Relaxed structures from a DFT study of the aqueous cleavage of the Ge-O bond of GeH2(GeH3)-OH (a cluster model of germanium) by HF2⁻; 3 further explicit waters

They can include metastable forms and fragments. Learned potentials proposed many of the starting structures.

The reactants' complex (2 F, 2 Ge, 13 H and 4 O atoms, charge -1, singlet), relaxed in B3LYP-D4 in a continuum of water:
21
pbc="F F F"
Ge -2.389 0.808 2.045
Ge -1.265 -1.312 1.624
O -0.062 -1.024 0.269
F 2.934 0.532 -1.741
F 1.154 1.421 -2.872
O 2.082 -2.043 -1.197
O 1.977 0.818 0.836
O -1.1 0.539 -1.711
H -3.014 1.325 0.734
H -1.371 1.848 2.553
H -3.502 0.639 3.097
H -2.216 -2.436 1.158
H -0.376 -1.811 2.777
H -0.471 -0.484 -0.458
H 2.025 0.996 -2.336
H 2.457 -1.169 -1.436
H 1.313 -1.809 -0.633
H 1.241 0.173 0.736
H 2.414 0.785 -0.041
H -1.529 1.282 -1.259
H -0.302 0.922 -2.146

The products' complex (2 F, 2 Ge, 13 H and 4 O atoms, charge -1, singlet), relaxed in B3LYP-D4 in a continuum of water:
21
pbc="F F F"
Ge 0.367 -1.076 -1.256
Ge 0.942 -0.767 1.089
O 0.158 2.513 -0.793
F 2.858 -0.576 0.699
F -1.092 -0.878 1.571
O -1.873 1.545 0.824
O 2.898 1.967 -0.33
O -2.613 -2.714 0.396
H -1.022 -0.495 -1.58
H 1.412 -0.407 -2.17
H 0.341 -2.585 -1.587
H 1.174 -1.995 1.982
H 0.919 0.604 1.775
H -0.554 2.14 -0.216
H 2.955 1.055 0.026
H -2.687 1.459 0.305
H -0.021 2.142 -1.669
H -1.654 0.623 1.111
H 1.935 2.123 -0.45
H -2.404 -2.652 -0.548
H -2.041 -2.029 0.82

An intermediate (2 F, 2 Ge, 13 H and 4 O atoms, charge -1, singlet), relaxed in B3LYP-D4 in a continuum of water:
21
pbc="F F F"
Ge -1.08 -0.424 -1.679
Ge -2.603 -0.915 0.152
O -0.81 -0.318 1.63
F -4.109 -1.425 -0.862
F 2.475 0.789 0.386
O 1.594 -1.531 1.079
O 0.389 2.109 1.134
O 2.557 1.093 -2.194
H -1.805 -0.616 -3.027
H 0.134 -1.368 -1.629
H -0.58 1.03 -1.589
H -3.283 0.235 0.906
H -2.465 -2.236 0.921
H 0.002 -0.863 1.474
H 2.52 0.97 -1.205
H 2.076 -1.805 1.873
H 1.999 -0.652 0.814
H 0.612 2.6 1.938
H 1.238 1.651 0.858
H -0.489 0.608 1.492
H 1.629 1.069 -2.472

An intermediate (2 F, 2 Ge, 13 H and 4 O atoms, charge -1, singlet), relaxed in B3LYP-D4 in a continuum of water:
21
pbc="F F F"
Ge 0.676 1.856 -0.755
Ge -0.975 0.819 0.695
O 0.138 0.945 2.456
F 1.996 -0.553 2.405
F -1.472 -1.221 -2.474
O -2.268 0.607 -1.07
O 0.183 -2.663 -1.138
O 2.435 -1.367 -0.079
H 0.914 0.985 -2.001
H 0.137 3.228 -1.207
H 2.002 2.059 0
H -1.05 -0.695 0.901
H -2.092 1.666 1.313
H 0.466 1.841 2.636
H 1 0.284 2.447
H -3.18 0.402 -0.811
H -1.951 -0.18 -1.683
H -0.471 -2.1 -1.651
H -0.334 -3.052 -0.418
H 1.61 -1.785 -0.412
H 2.237 -1.076 0.846
